Relaxed structures from a DFT study of interstitial F at the Σ11 (113)[1-10] symmetric tilt grain boundary in L12 Al3Sc

They can include metastable forms and reference structures, such as a clean host or a free molecule. Learned potentials proposed many of the starting structures, and made any amorphous part.

A bicrystal and its third vector (Al132FSc44), relaxed in r2SCAN:
177
Lattice="11.5587 0 -0.0001 -2.8897 9.5839 0 -0.0001 0 27.7677" pbc="T T T"
Al 4.334 4.713 -0.001
Al 10.113 4.711 -0.001
Sc 1.445 4.841 -0.001
Sc 7.223 4.842 -0.001
Al 0.031 9.573 -0.001
Al 2.856 9.573 -0.001
Al 5.812 9.574 -0.001
Al 8.637 9.573 -0.001
Al -0.01 2.58 1.353
Al 2.897 2.58 1.353
Al 5.77 2.58 1.355
Al 8.678 2.58 1.354
Al 1.444 7.41 1.384
Al 7.223 7.411 1.385
Sc -1.446 7.404 1.472
Sc 4.334 7.403 1.47
Sc 4.333 0.419 2.614
Sc 10.113 0.42 2.615
Al 1.444 0.472 2.558
Al 7.223 0.472 2.56
Al 0.009 5.197 2.553
Al 2.877 5.197 2.554
Al 5.79 5.197 2.553
Al 8.658 5.197 2.554
Sc 1.443 3.055 3.836
Al 4.334 3.056 3.811
Sc 7.224 3.055 3.838
Al 10.113 3.057 3.81
Al 5.78 7.85 3.852
Al 0 7.851 3.851
Al 2.889 7.85 3.851
Al 8.667 7.851 3.852
Sc -1.446 5.668 5.041
Al 1.444 5.67 5.049
Sc 4.335 5.666 5.042
Al 0 0.879 5.069
Al 2.888 0.879 5.067
Al 5.781 0.878 5.067
Al 8.666 0.879 5.069
Al 7.224 5.672 5.052
Al -0.004 3.499 6.307
Al 2.889 3.498 6.306
Al 5.78 3.498 6.308
Al 8.67 3.501 6.309
Al -1.446 8.276 6.315
Sc 1.444 8.282 6.303
Al 4.334 8.275 6.314
Sc 7.224 8.286 6.31
Sc 1.439 1.31 7.532
Al 4.334 1.316 7.522
Sc 7.229 1.311 7.533
Al 10.113 1.319 7.537
Al -0.004 6.098 7.536
Al 2.893 6.097 7.537
Al 5.778 6.098 7.543
Al 8.669 6.101 7.542
Al 1.441 3.921 8.797
Sc 4.334 3.922 8.802
Al 7.227 3.927 8.8
Sc 10.113 3.93 8.804
Al -0.005 8.709 8.77
Al 2.893 8.709 8.769
Al 5.781 8.72 8.783
Al 8.667 8.72 8.784
Al 2.869 1.731 9.963
Al 5.797 1.732 9.964
Al 0.001 1.751 10.005
Al 8.668 1.753 10.005
Al -1.447 6.543 10.041
Sc 1.442 6.532 10.005
Al 4.336 6.539 10.038
Sc 7.227 6.55 10.017
Sc 4.328 9.185 11.249
Al 0.004 4.401 11.301
Al 2.874 4.398 11.297
Al 5.794 4.404 11.299
Al 8.665 4.406 11.302
Al 1.441 9.078 11.252
Al 7.227 9.142 11.296
Sc -1.439 9.181 11.251
Sc 4.332 2.064 12.313
Sc 10.114 2.204 12.4
Al 1.438 2.202 12.492
Al 7.229 2.207 12.49
Al -0.014 7.013 12.514
Al 2.878 7.027 12.499
Al 5.792 7.045 12.504
Al 8.681 7.029 12.516
Al 0.026 0.036 13.883
Al 2.851 0.01 13.883
Al 5.818 0.022 13.883
Al 8.638 0.044 13.883
F 4.333 3.388 13.884
Sc 1.39 4.796 13.883
Sc 7.278 4.81 13.883
Al -1.445 4.895 13.883
Al 4.338 5.19 13.883
Al 1.438 2.202 15.274
Al 7.229 2.207 15.277
Al -0.014 7.013 15.253
Al 2.878 7.027 15.267
Al 5.792 7.045 15.263
Al 8.681 7.028 15.251
Sc 10.113 2.204 15.366
Sc 4.332 2.063 15.454
Al 0.004 4.401 16.465
Al 2.874 4.398 16.469
Al 5.793 4.403 16.467
Al 8.664 4.406 16.464
Al 1.441 9.077 16.515
Al 7.226 9.142 16.471
Sc -1.439 9.181 16.515
Sc 4.328 9.185 16.517
Al -1.447 6.543 17.725
Al 4.336 6.539 17.729
Sc 7.226 6.55 17.749
Al 2.869 1.731 17.804
Al 5.797 1.732 17.803
Al 0.001 1.751 17.761
Al 8.668 1.753 17.762
Sc 1.442 6.532 17.761
Al 1.441 3.921 18.969
Sc 4.334 3.922 18.965
Al 7.226 3.926 18.966
Sc 10.113 3.93 18.962
Al -0.005 8.708 18.996
Al 2.893 8.709 18.997
Al 5.781 8.72 18.983
Al 8.667 8.72 18.983
Sc 1.439 1.31 20.235
Al 4.334 1.315 20.245
Sc 7.229 1.311 20.234
Al 10.113 1.319 20.23
Al -0.004 6.098 20.23
Al 2.892 6.096 20.229
Al 5.778 6.098 20.224
Al 8.669 6.1 20.224
Al -0.004 3.499 21.46
Al 2.889 3.498 21.46
Al 5.78 3.498 21.459
Al 8.67 3.501 21.458
Al -1.446 8.275 21.452
Sc 1.444 8.282 21.463
Al 4.334 8.275 21.453
Sc 7.224 8.286 21.457
Al 0 0.879 22.697
Al 2.887 0.879 22.699
Al 5.781 0.878 22.699
Al 8.666 0.879 22.698
Sc -1.446 5.668 22.726
Al 1.444 5.67 22.718
Sc 4.334 5.666 22.725
Al 7.224 5.672 22.714
Sc 1.443 3.054 23.931
Sc 7.224 3.055 23.929
Al 2.889 7.85 23.916
Al 5.78 7.849 23.914
Al -0.001 7.85 23.916
Al 8.666 7.851 23.915
Al 4.334 3.056 23.956
Al 10.112 3.057 23.956
Sc 4.333 0.419 25.153
Sc 10.113 0.419 25.152
Al 1.444 0.472 25.209
Al 7.223 0.472 25.207
Al 0.009 5.197 25.214
Al 2.877 5.197 25.213
Al 5.79 5.197 25.213
Al 8.658 5.197 25.213
Sc -1.446 7.404 26.295
Sc 4.334 7.403 26.297
Al -0.01 2.58 26.413
Al 2.897 2.58 26.413
Al 5.77 2.58 26.412
Al 8.678 2.58 26.413
Al 1.444 7.41 26.382
Al 7.223 7.411 26.382

A bicrystal and its third vector (Al66FSc22), relaxed in r2SCAN:
89
Lattice="5.7793 0 0.0002 2.8897 9.5839 0.0002 0.0007 0.0005 27.8445" pbc="T T T"
Al 4.334 4.7 0.001
Sc 7.224 4.834 0.001
Al 5.812 9.569 0.001
Al 8.636 9.569 0.001
Al 2.9 2.574 1.355
Al 5.769 2.574 1.355
Al 7.225 7.405 1.387
Sc 4.335 7.398 1.472
Sc 4.335 0.414 2.615
Al 1.445 0.466 2.563
Al 2.88 5.19 2.554
Al 5.789 5.19 2.554
Sc 1.445 3.047 3.838
Al 4.335 3.049 3.813
Al 2.887 7.843 3.853
Al 5.783 7.844 3.854
Sc 4.335 5.661 5.041
Al 2.889 0.874 5.068
Al 5.781 0.874 5.068
Al 7.225 5.667 5.051
Al 2.892 3.494 6.307
Al 5.778 3.494 6.307
Al 4.335 8.268 6.317
Sc 7.225 8.277 6.306
Sc 1.445 1.307 7.526
Al 4.335 1.31 7.526
Al 2.895 6.094 7.54
Al 5.775 6.094 7.54
Al 1.445 3.916 8.801
Sc 4.335 3.919 8.798
Al 2.894 8.705 8.776
Al 5.776 8.705 8.776
Al 2.871 1.733 9.974
Al 5.799 1.733 9.974
Al 4.335 6.536 10.041
Sc 7.225 6.534 10.012
Al 2.881 4.396 11.305
Al 5.788 4.397 11.306
Al 7.225 9.094 11.253
Sc 4.335 9.184 11.27
Sc 4.335 2.074 12.341
Al 1.445 2.221 12.518
Al 2.885 7.037 12.521
Al 5.787 7.038 12.522
Al 0.037 0.031 13.924
Al 2.853 0.032 13.924
F 4.332 3.401 13.923
Sc 7.225 4.848 13.924
Al 4.336 5.205 13.925
Al 1.445 2.221 15.329
Al 2.884 7.038 15.326
Al 5.788 7.039 15.326
Sc 4.335 2.075 15.506
Al 2.881 4.397 16.543
Al 5.788 4.398 16.542
Al 7.225 9.095 16.595
Sc 4.335 9.185 16.578
Al 4.335 6.536 17.806
Sc 7.225 6.535 17.835
Al 2.871 1.734 17.874
Al 5.8 1.734 17.873
Al 1.445 3.917 19.047
Sc 4.335 3.919 19.049
Al 2.894 8.706 19.071
Al 5.776 8.705 19.071
Sc 1.446 1.307 20.321
Al 4.335 1.311 20.321
Al 2.895 6.094 20.307
Al 5.776 6.094 20.307
Al 2.892 3.494 21.54
Al 5.778 3.494 21.54
Al 4.335 8.268 21.53
Sc 7.225 8.277 21.541
Al 2.89 0.874 22.779
Al 5.781 0.874 22.779
Sc 4.335 5.661 22.806
Al 7.225 5.667 22.796
Sc 1.446 3.048 24.009
Al 4.335 3.049 24.034
Al 2.887 7.844 23.994
Al 5.783 7.844 23.994
Sc 4.335 0.414 25.232
Al 1.446 0.467 25.284
Al 2.881 5.191 25.293
Al 5.79 5.191 25.293
Sc 4.335 7.399 26.375
Al 2.901 2.575 26.492
Al 5.77 2.575 26.492
Al 7.225 7.405 26.461
